Relaxed point defects in SnGe2O6 (C2/c)

Each is one defect in a periodic cell, named by the atoms that it adds and removes. Nearby atoms may have rearranged, and its site needn't be the most stable one. Unless it was free, the lattice is the bulk crystal's, which may come from another functional.

One interstitial O atom (Ge16O49Sn8, charge -2), loosely relaxed in r2SCAN:
73
Lattice="-9.9923 0 0.1738 -1.7813 9.0602 5.3143 1.7813 9.0602 -5.3143" pbc="T T T"
O -4.686 9.176 -5.102
O -7.373 8.44 -4.42
Ge -1.698 8.273 -3.976
Sn 1.329 10.024 -4.024
Ge -5.618 8.306 -3.938
O -5.183 6.644 -3.678
O -0.233 11.192 -3.694
O 0.018 8.459 -3.413
O -2.728 9.144 -2.871
O -5.48 9.117 -2.38
O -0.516 13.666 -2.302
O -3.153 5.142 -1.889
O -3.304 14.278 -1.897
O -8.258 9.779 -1.801
O -2.939 11.555 -1.458
Ge -1.415 5.123 -1.383
O -0.963 6.806 -1.357
Sn 0.455 8.169 -1.381
Sn -4.526 3.653 -1.264
O -7.82 7.186 -1.346
Ge -2.592 9.854 -1.269
Ge -7.436 5.489 -1.226
Ge -6.551 9.869 -1.234
Sn -4.552 12.708 -1.238
Ge -1.645 14.52 -1.244
O -8.124 15.872 -1.168
O -6.149 11.557 -1.146
Ge -7.635 14.203 -1.146
O -6.097 2.532 -0.836
O -0.884 9.627 -0.739
O -5.756 5.263 -0.636
O -5.901 14.222 -0.642
O -3.62 8.77 -0.34
O -8.558 4.638 -0.165
O -8.51 13.089 -0.137
O -1.324 4.555 0.28
O -6.376 9.2 0.373
O -1.722 14.009 0.398
O -4.088 3.924 0.802
O -9.139 8.46 0.839
O -4.112 12.898 0.766
O -0.432 11.997 1.07
O -3.923 15.677 1.137
O -8.868 2.124 1.16
O -2.499 10.72 1.247
O -3.807 6.582 1.317
Ge -3.422 8.293 1.339
Sn -0.501 10.014 1.327
Ge -2.275 12.523 1.253
Ge -8.438 3.796 1.374
Ge -2.409 3.818 1.44
Sn -5.424 5.462 1.396
O -7.04 6.603 1.418
Ge -7.439 8.304 1.448
Sn -5.448 14.431 1.401
Ge -8.638 12.572 1.561
O -1.719 8.326 1.925
O -6.757 3.921 2.004
O -8.439 10.803 1.987
O -6.814 12.959 2.063
O -4.568 9.038 2.442
O -9.529 4.561 2.514
O -9.312 13.938 2.477
O -2.269 13.085 2.947
O -7.329 8.747 3.135
O -10.105 9.684 3.541
O -4.735 11.542 3.83
Ge -8.338 9.991 3.915
Sn -1.352 8.152 3.998
Ge -4.344 9.86 3.97
O -3.053 7.158 4.16
O -2.651 9.762 4.569
O -5.409 9.128 5.136

One interstitial O atom (Ge16O49Sn8), relaxed in r2SCAN:
73
Lattice="-9.9923 0 0.1738 -1.7813 9.0602 5.3143 1.7813 9.0602 -5.3143" pbc="T T T"
O -4.599 9.216 -4.87
O -7.344 8.48 -4.386
Ge -1.66 8.26 -3.985
Sn 1.326 10.033 -3.984
Ge -5.643 8.339 -3.78
O -5.2 6.665 -3.659
O -0.306 11.125 -3.725
O 0.026 8.441 -3.365
O -7.851 5.383 -2.843
O -2.774 8.853 -2.767
O -0.484 4.587 -2.475
O -0.469 13.723 -2.471
O -5.517 9.155 -2.237
O -3.23 5.192 -1.908
O -3.239 14.244 -1.891
O -8.306 9.843 -1.76
O -3.035 11.496 -1.603
Sn -4.546 3.637 -1.317
Ge -1.532 5.321 -1.296
Sn 0.395 8.248 -1.316
Ge -2.636 9.829 -1.326
Sn -4.576 12.697 -1.283
Ge -7.547 14.435 -1.259
Ge -1.548 14.395 -1.265
O -6.109 2.456 -1.159
Ge -7.504 5.641 -1.112
O -1.121 6.996 -1.09
O -7.817 7.356 -1.139
Ge -6.622 9.939 -1.124
O -6.236 11.642 -1.033
O -1.155 16.063 -0.983
O -5.824 5.211 -0.667
O -0.941 9.728 -0.7
O -5.85 14.295 -0.672
O -8.595 4.622 -0.201
O -8.617 13.591 -0.157
O -3.691 9.126 -0.123
O -1.381 13.377 0.135
O -1.344 4.417 0.186
O -6.425 9.266 0.478
O -4.13 3.879 0.739
O -4.145 12.941 0.752
O -9.219 8.363 0.931
O -3.799 6.561 1.145
O -8.74 10.905 1.104
O -3.793 15.636 1.066
O -8.882 2.148 1.221
Ge -8.379 12.603 1.259
Ge -8.46 3.826 1.355
Ge -2.446 3.751 1.37
Sn -5.407 5.436 1.389
O -7.029 6.578 1.438
Ge -7.491 8.267 1.45
Ge -3.456 8.252 1.367
Sn -0.472 9.962 1.35
Ge -2.451 12.751 1.367
Sn -5.425 14.541 1.366
O -2.108 11.057 1.583
O -6.768 3.924 1.985
O -1.775 8.403 1.987
O -6.77 12.989 1.963
O -9.68 12.969 2.426
O -9.508 4.678 2.468
O -4.559 8.896 2.561
O -7.325 8.846 3.095
O -10.033 9.736 3.558
O -4.729 11.549 3.716
O -9.727 7.065 4.011
Sn -1.357 8.174 4.033
Ge -4.358 9.873 3.993
Ge -8.323 9.834 4.137
O -2.668 9.728 4.611
O -5.443 9.226 5.206

One interstitial O atom (Ge16O49Sn8, charge +2), loosely relaxed in r2SCAN:
73
Lattice="-9.9923 0 0.1738 -1.7813 9.0602 5.3143 1.7813 9.0602 -5.3143" pbc="T T T"
O -4.688 9.023 -4.992
Ge -1.701 8.234 -3.994
O -7.272 8.209 -3.855
Sn 1.271 10.071 -3.901
Ge -5.287 8.342 -3.531
O -0.298 11.191 -3.537
O -5.043 6.649 -3.381
O -7.857 6.963 -3.402
O -0.045 8.499 -3.324
O -2.892 8.782 -2.785
O -0.371 4.687 -2.526
O -5.38 9.518 -2.264
O -3.144 5.091 -1.892
O -7.932 6.909 -1.873
O -3.225 14.233 -1.902
O -8.23 9.684 -1.721
O -3.01 11.521 -1.688
Ge -7.475 5.11 -1.376
Ge -2.669 9.852 -1.38
Sn -4.477 3.562 -1.279
Ge -1.459 5.252 -1.276
Sn 0.37 8.197 -1.331
Sn -4.57 12.685 -1.282
Ge -7.528 14.411 -1.262
Ge -1.545 14.382 -1.247
O -6.162 2.501 -1.033
O -1.106 6.941 -1.028
Ge -6.572 9.961 -1.037
O -6.242 11.652 -0.803
O -1.101 16.027 -0.839
O -5.836 5.157 -0.709
O -0.97 9.686 -0.745
O -5.84 14.288 -0.643
O -3.648 0.225 -0.06
O -8.621 4.76 -0.114
O -3.721 9.313 -0.087
O -8.603 13.713 -0.071
O -1.324 13.289 0.095
O -1.28 4.271 0.16
O -6.386 8.82 0.269
O -4.085 12.918 0.749
O -4.104 3.887 0.752
O -9.142 8.351 0.845
O -3.895 6.589 0.955
O -3.777 15.613 1.036
O -8.888 2.075 1.147
O -8.77 10.99 1.084
Ge -3.507 8.247 1.272
Sn -0.467 9.975 1.273
Ge -8.361 12.672 1.304
Ge -8.476 3.77 1.356
Ge -2.423 3.798 1.408
Sn -5.446 5.425 1.373
Ge -2.4 12.753 1.371
Sn -5.364 14.458 1.4
Ge -7.459 8.211 1.524
O -7.077 6.525 1.68
O -2.05 11.077 1.68
O -1.79 8.37 1.855
O -6.787 3.866 1.981
O -6.724 12.936 2.002
O -9.534 4.495 2.545
O -9.53 13.276 2.493
O -4.493 8.765 2.629
O -2.235 4.88 2.765
O -7.265 9.117 2.999
O -10.053 9.683 3.498
O -4.663 11.476 3.708
Sn -1.388 8.093 3.837
O -9.716 7.051 3.947
Ge -4.303 9.807 4.016
Ge -8.372 9.878 4.127
O -2.597 9.605 4.703

One interstitial O atom (Ge16O49Sn8, charge -1, atomic moments summing to 0.9 μB), loosely relaxed in r2SCAN:
73
Lattice="-9.9923 0 0.1738 -1.7813 9.0602 5.3143 1.7813 9.0602 -5.3143" pbc="T T T"
O -4.654 9.212 -5.035
O -7.344 8.454 -4.42
Ge -1.64 8.189 -3.993
Sn 1.323 10.003 -4.03
Ge -5.607 8.335 -3.886
O -0.296 11.107 -3.762
O -5.142 6.677 -3.677
O 0.048 8.413 -3.395
O -2.748 8.974 -2.885
O -0.477 4.103 -2.353
O -5.476 9.156 -2.337
O -0.503 13.538 -2.324
O -3.158 5.125 -1.884
O -3.273 14.205 -1.887
O -8.282 9.791 -1.802
O -3.013 11.446 -1.451
Sn -4.547 3.649 -1.279
Ge -1.434 5.151 -1.339
O -0.981 6.829 -1.286
O -7.804 7.213 -1.271
Ge -2.63 9.751 -1.325
Sn -4.568 12.675 -1.252
Ge -1.597 14.424 -1.283
Ge -7.437 5.509 -1.225
Sn -9.534 8.175 -1.177
Ge -6.585 9.909 -1.218
O -6.224 11.61 -1.156
Ge -7.557 14.325 -1.206
O -1.183 16.098 -1.084
O -6.19 2.597 -0.918
O -0.922 9.619 -0.741
O -5.761 5.281 -0.63
O -5.847 14.252 -0.647
O -3.622 8.74 -0.293
O -8.566 4.666 -0.172
O -8.533 13.324 -0.173
O -1.339 4.496 0.284
O -1.648 13.809 0.35
O -6.386 9.263 0.39
O -4.128 3.875 0.781
O -4.155 12.856 0.777
O -9.128 8.49 0.863
O -0.388 12.068 0.956
O -3.808 15.568 1.146
O -8.901 2.144 1.16
Sn -0.512 10.006 1.308
Ge -2.41 12.521 1.328
Ge -2.45 3.74 1.406
Ge -8.456 3.813 1.358
Sn -5.434 5.447 1.406
O -3.759 6.494 1.355
Ge -3.397 8.207 1.357
O -2.437 10.742 1.405
Sn -5.434 14.446 1.401
O -6.997 6.659 1.544
Ge -7.425 8.345 1.464
Ge -8.61 12.741 1.484
O -8.579 10.953 1.836
O -1.701 8.3 1.935
O -6.77 3.925 1.993
O -6.818 12.994 2.039
O -4.551 8.947 2.45
O -9.506 4.645 2.482
O -9.342 14.014 2.46
O -7.288 8.998 3.081
O -10.108 9.726 3.535
O -4.786 11.488 3.803
Ge -4.369 9.812 3.959
Ge -8.388 10.002 4.021
O -9.768 6.951 4.078
Sn -11.33 8.148 4.169
O -2.671 9.707 4.566
O -5.406 9.031 5.123

One interstitial O atom (Ge16O49Sn8, charge +1, atomic moments summing to 0.9 μB), loosely relaxed in r2SCAN:
73
Lattice="-9.9923 0 0.1738 -1.7813 9.0602 5.3143 1.7813 9.0602 -5.3143" pbc="T T T"
O -4.581 9.151 -4.889
O -7.355 8.479 -4.376
Ge -1.724 8.335 -4.025
Sn 1.31 10.022 -3.988
Ge -5.658 8.349 -3.766
O -0.271 11.154 -3.655
O -5.227 6.674 -3.583
O -0.034 8.47 -3.394
O -7.531 5.296 -2.66
O -2.807 8.861 -2.749
O -0.43 4.733 -2.541
O -5.525 9.234 -2.255
O -3.209 5.187 -1.921
O -3.246 14.251 -1.877
O -8.345 9.863 -1.757
O -3.074 11.525 -1.591
Sn 0.323 8.28 -1.361
Sn -4.499 3.603 -1.336
Ge -1.513 5.336 -1.303
O -7.903 7.366 -1.327
Ge -2.682 9.855 -1.32
Sn -4.619 12.708 -1.251
Ge -7.58 14.428 -1.26
Ge -1.549 14.394 -1.238
Ge -6.66 9.961 -1.137
O -1.158 7.012 -1.035
O -6.298 11.668 -0.951
O -1.17 16.059 -0.925
Ge -7.448 5.796 -0.745
O -0.988 9.754 -0.682
O -5.887 14.305 -0.663
O -5.784 5.133 -0.635
O -8.579 4.572 -0.208
O -8.647 13.567 -0.15
O -3.693 0.31 -0.109
O -3.726 9.206 -0.076
O -1.313 4.364 0.138
O -1.352 13.351 0.15
O -6.455 9.256 0.458
O -4.084 3.826 0.734
O -4.146 12.99 0.76
O -9.254 8.334 0.888
O -3.846 15.716 0.986
O -7.03 6.543 1.083
O -3.829 6.566 1.085
O -8.765 10.865 1.118
Ge -8.263 12.515 1.173
O -8.871 2.118 1.259
Ge -8.49 3.799 1.371
Ge -2.396 3.765 1.379
Sn -5.343 5.351 1.403
Ge -3.494 8.248 1.361
Ge -7.535 8.251 1.389
Sn -0.517 9.929 1.361
Ge -2.47 12.776 1.378
Sn -5.432 14.595 1.372
O -2.076 11.108 1.686
O -6.723 12.973 1.931
O -6.8 3.952 2.02
O -1.816 8.401 2
O -9.529 4.701 2.453
O -4.588 8.834 2.596
O -9.437 13.014 2.568
O -2.261 4.755 2.81
O -7.37 8.602 3.087
O -10.006 9.692 3.545
O -4.665 11.566 3.616
O -9.764 7.049 4.036
Sn -1.381 8.167 4.047
Ge -4.346 9.893 3.964
O -7.788 11.393 4.009
Ge -8.282 9.728 4.102
O -2.67 9.733 4.608
